Relaxed structures from a DFT study of one Li atom on free-standing pristine monolayer 1H-WS2

They can include metastable forms and reference structures, such as a clean host or a free molecule. Learned potentials proposed many of the starting structures, and made any amorphous part.

A slab (LiS54W27, net moment 1 μB), relaxed in r2SCAN+rVV10:
82
Lattice="14.2655 8.2362 0 -14.2655 8.2362 0 0 0 17" pbc="T T F"
S -1.586 0.919 6.218
S 1.589 0.918 6.198
S -6.343 3.662 6.196
S -3.174 3.659 6.199
S 0.002 3.66 6.198
S 3.172 3.662 6.196
S 6.341 3.661 6.196
S -11.096 6.409 6.2
S -7.927 6.406 6.192
S -4.756 6.405 6.192
S -1.586 6.404 6.194
S 1.584 6.406 6.192
S 4.754 6.406 6.192
S 7.923 6.409 6.199
S 11.09 6.404 6.218
S -3.171 9.148 6.195
S -0.001 9.149 6.196
S -9.508 9.152 6.196
S -6.34 9.152 6.192
S 3.168 9.152 6.192
S 6.336 9.153 6.196
S 9.504 9.154 6.198
S -4.754 11.895 6.199
S -1.586 11.891 6.198
S 1.581 11.895 6.2
S 4.752 11.898 6.195
S 0.002 14.639 6.218
W 0.019 1.837 7.764
W 3.174 1.833 7.761
W -7.929 4.578 7.755
W -4.758 4.579 7.756
W -1.586 4.576 7.758
W 1.587 4.58 7.756
W 4.757 4.579 7.755
W 7.924 4.575 7.759
W -12.667 7.335 7.765
W -9.506 7.321 7.756
W -6.341 7.321 7.753
W -3.172 7.317 7.754
W 0 7.318 7.754
W 3.169 7.322 7.753
W 6.335 7.322 7.756
W 9.493 7.335 7.765
W 12.68 7.32 7.767
W -7.922 10.067 7.755
W -4.758 10.062 7.756
W -1.587 10.061 7.76
W 1.586 10.062 7.756
W 4.751 10.067 7.755
W 7.92 10.069 7.76
W 11.074 10.073 7.765
W -3.167 12.791 7.764
W -0.006 12.791 7.765
W 3.169 12.811 7.759
S -1.585 0.949 9.32
S 1.597 0.923 9.328
S -6.345 3.667 9.317
S -3.177 3.671 9.319
S 0.005 3.671 9.319
S 3.174 3.667 9.317
S 6.338 3.66 9.317
S -11.084 6.407 9.319
S -7.924 6.406 9.316
S -4.757 6.407 9.316
S -1.586 6.407 9.316
S 1.586 6.408 9.315
S 4.752 6.407 9.316
S 7.912 6.406 9.32
S 11.065 6.39 9.32
S -6.342 9.149 9.316
S -3.175 9.144 9.317
S 0.002 9.144 9.317
S 3.17 9.149 9.316
S -9.503 9.152 9.317
S 6.331 9.153 9.317
S 9.495 9.159 9.329
S -4.761 11.885 9.32
S -1.587 11.881 9.329
S 1.59 11.886 9.32
S 4.755 11.895 9.316
S 0.027 14.625 9.32
Li 12.68 7.321 10.808

A slab (LiS54W27, net moment 1 μB), relaxed in r2SCAN+rVV10:
82
Lattice="14.2655 8.2362 0 -14.2655 8.2362 0 0 0 17" pbc="T T F"
S -1.591 0.918 6.171
S 1.589 0.92 6.171
S -6.343 3.662 6.154
S -3.176 3.662 6.158
S -0.002 3.662 6.157
S 3.175 3.661 6.157
S 6.341 3.663 6.154
S -11.094 6.404 6.159
S -7.928 6.408 6.154
S -4.758 6.406 6.152
S -1.586 6.404 6.153
S 1.585 6.405 6.154
S 4.755 6.406 6.152
S 7.925 6.408 6.154
S 11.092 6.406 6.157
S -3.171 9.15 6.152
S -0.002 9.148 6.154
S 3.169 9.15 6.152
S -9.508 9.154 6.156
S -6.339 9.152 6.152
S 6.337 9.154 6.153
S 9.505 9.154 6.158
S -4.755 11.897 6.154
S -1.583 11.892 6.157
S 1.582 11.892 6.157
S 4.751 11.896 6.155
S -0.002 14.634 6.172
W -3.188 1.839 7.724
W -0.003 1.843 7.719
W 3.188 1.839 7.723
W -7.928 4.577 7.714
W -4.762 4.58 7.716
W -1.587 4.578 7.717
W 1.586 4.577 7.717
W 4.759 4.58 7.716
W 7.925 4.578 7.714
W -12.672 7.316 7.719
W -9.507 7.324 7.717
W -6.341 7.322 7.713
W -3.173 7.32 7.713
W -0.002 7.319 7.714
W 3.171 7.32 7.714
W 6.339 7.323 7.714
W 9.506 7.322 7.718
W 12.668 7.316 7.719
W -7.921 10.069 7.715
W -4.754 10.065 7.713
W -1.587 10.06 7.716
W 1.584 10.061 7.716
W 4.753 10.066 7.714
W 7.918 10.07 7.716
W -3.17 12.808 7.717
W 0 12.79 7.723
W 3.167 12.806 7.718
S -1.6 0.923 9.279
S 1.598 0.926 9.277
S -6.345 3.664 9.277
S -3.179 3.673 9.279
S -0.002 3.671 9.279
S 3.178 3.671 9.279
S 6.343 3.664 9.276
S -11.086 6.4 9.278
S -7.923 6.408 9.275
S -4.759 6.409 9.275
S -1.588 6.408 9.275
S 1.586 6.41 9.275
S 4.755 6.409 9.275
S 7.922 6.406 9.275
S 11.084 6.401 9.279
S -3.173 9.149 9.275
S -0.002 9.145 9.276
S 3.171 9.147 9.275
S -9.496 9.152 9.28
S -6.336 9.152 9.274
S 6.335 9.153 9.276
S 9.493 9.152 9.28
S -4.758 11.893 9.274
S -1.591 11.883 9.28
S 1.59 11.884 9.281
S 4.755 11.893 9.275
S -0.003 14.624 9.277
Li 0.005 16.468 10.848

A slab (LiS54W27, net moment 1 μB), relaxed in r2SCAN+rVV10:
82
Lattice="14.2655 8.2362 0 -14.2655 8.2362 0 0 0 17" pbc="T T F"
S -6.325 3.651 6.195
S -3.157 3.652 6.197
S 0.018 3.653 6.217
S 3.193 3.652 6.197
S -7.909 6.396 6.194
S -4.74 6.396 6.195
S -1.57 6.393 6.198
S 1.607 6.393 6.198
S 4.776 6.396 6.195
S 7.946 6.396 6.194
S -12.659 9.138 6.217
S -9.492 9.144 6.198
S -6.323 9.141 6.191
S -3.152 9.139 6.191
S 0.018 9.137 6.194
S 3.188 9.139 6.191
S 6.359 9.141 6.191
S 9.529 9.144 6.198
S 12.695 9.138 6.217
S -7.904 11.887 6.195
S -4.736 11.886 6.191
S -1.567 11.882 6.195
S 1.603 11.882 6.195
S 4.773 11.886 6.191
S -3.148 14.629 6.198
S 0.018 14.625 6.197
S 3.185 14.629 6.198
W -3.167 1.834 7.764
W 0.018 1.819 7.766
W -4.742 4.567 7.759
W -1.587 4.57 7.764
W 1.624 4.57 7.764
W 4.778 4.567 7.759
W -9.493 7.31 7.757
W -6.325 7.313 7.754
W -3.155 7.313 7.755
W 0.018 7.309 7.757
W 3.191 7.313 7.755
W 6.361 7.313 7.754
W 9.529 7.31 7.757
W -11.062 10.07 7.764
W -7.903 10.056 7.755
W -4.737 10.055 7.752
W -1.568 10.051 7.754
W 1.604 10.051 7.754
W 4.773 10.055 7.752
W 7.939 10.056 7.755
W -6.318 12.802 7.754
W -3.153 12.796 7.755
W 0.018 12.795 7.759
W 3.19 12.797 7.755
W 6.355 12.802 7.754
W -1.562 15.526 7.764
W 1.598 15.526 7.764
S -3.166 3.658 9.328
S 0.018 3.682 9.319
S 3.203 3.658 9.327
S -7.906 6.394 9.315
S -4.742 6.402 9.316
S -1.574 6.405 9.318
S 1.61 6.404 9.318
S 4.779 6.402 9.316
S 7.943 6.394 9.315
S -12.634 9.124 9.319
S -9.48 9.141 9.318
S -6.32 9.141 9.315
S -3.153 9.142 9.315
S 0.018 9.141 9.315
S 3.19 9.142 9.315
S 6.356 9.141 9.315
S 9.517 9.141 9.318
S 12.67 9.124 9.319
S -7.898 11.887 9.316
S -4.737 11.883 9.315
S -1.57 11.878 9.316
S 1.606 11.877 9.316
S 4.774 11.883 9.315
S 7.935 11.887 9.316
S -3.157 14.62 9.318
S 0.018 14.614 9.328
S 3.193 14.62 9.318
Li 0.018 1.819 10.809

A slab (LiS54W27, net moment 1 μB), relaxed in r2SCAN+rVV10:
82
Lattice="14.2655 8.2362 0 -14.2655 8.2362 0 0 0 17" pbc="T T F"
S 1.586 0.915 6.159
S -6.344 3.663 6.158
S -3.175 3.665 6.171
S 0.004 3.666 6.171
S 3.172 3.664 6.158
S 6.341 3.662 6.153
S -7.929 6.408 6.154
S -4.762 6.407 6.158
S -1.586 6.406 6.157
S 1.59 6.408 6.158
S 4.756 6.409 6.153
S 7.926 6.405 6.155
S -3.172 9.149 6.154
S 12.679 9.143 6.172
S -9.514 9.154 6.154
S -6.344 9.151 6.152
S -0.001 9.151 6.154
S 3.171 9.152 6.152
S 6.342 9.154 6.154
S 9.508 9.15 6.158
S -4.757 11.895 6.153
S -1.587 11.892 6.154
S 1.585 11.895 6.153
S 4.752 11.899 6.153
S -3.169 14.637 6.157
S -0.004 14.637 6.157
S 3.167 14.642 6.155
W 0.009 1.827 7.72
W 3.172 1.833 7.718
W -7.931 4.578 7.716
W -4.773 4.584 7.723
W -1.586 4.589 7.72
W 1.601 4.585 7.723
W 4.76 4.579 7.716
W 7.925 4.574 7.714
W -9.512 7.323 7.715
W -6.346 7.325 7.716
W -3.172 7.322 7.718
W 0.001 7.323 7.718
W 3.175 7.326 7.716
W 6.34 7.324 7.714
W 9.511 7.316 7.718
W -7.926 10.068 7.714
W -4.758 10.065 7.714
W -1.587 10.063 7.714
W 1.586 10.066 7.714
W 4.754 10.068 7.714
W 7.922 10.068 7.718
W 11.083 10.062 7.72
W -3.172 12.806 7.716
W -0.001 12.806 7.716
W 3.168 12.811 7.714
W -1.586 15.535 7.723
W 1.582 15.553 7.718
S -3.185 3.67 9.28
S 0.013 3.672 9.28
S 3.183 3.661 9.28
S 6.343 3.661 9.275
S -7.93 6.409 9.277
S -4.765 6.418 9.279
S -1.586 6.417 9.28
S 1.594 6.419 9.278
S 4.758 6.41 9.276
S 7.922 6.403 9.275
S -12.672 9.146 9.279
S 9.499 9.145 9.28
S 12.679 9.132 9.277
S -9.509 9.153 9.276
S -6.344 9.154 9.275
S -3.172 9.154 9.276
S 0 9.155 9.276
S 3.171 9.154 9.275
S 6.338 9.153 9.276
S -4.759 11.893 9.275
S -1.587 11.89 9.277
S 1.587 11.894 9.275
S 4.75 11.897 9.275
S 7.91 11.897 9.28
S -3.176 14.628 9.28
S 0.004 14.629 9.281
S 3.17 14.639 9.275
Li -1.586 2.739 10.848
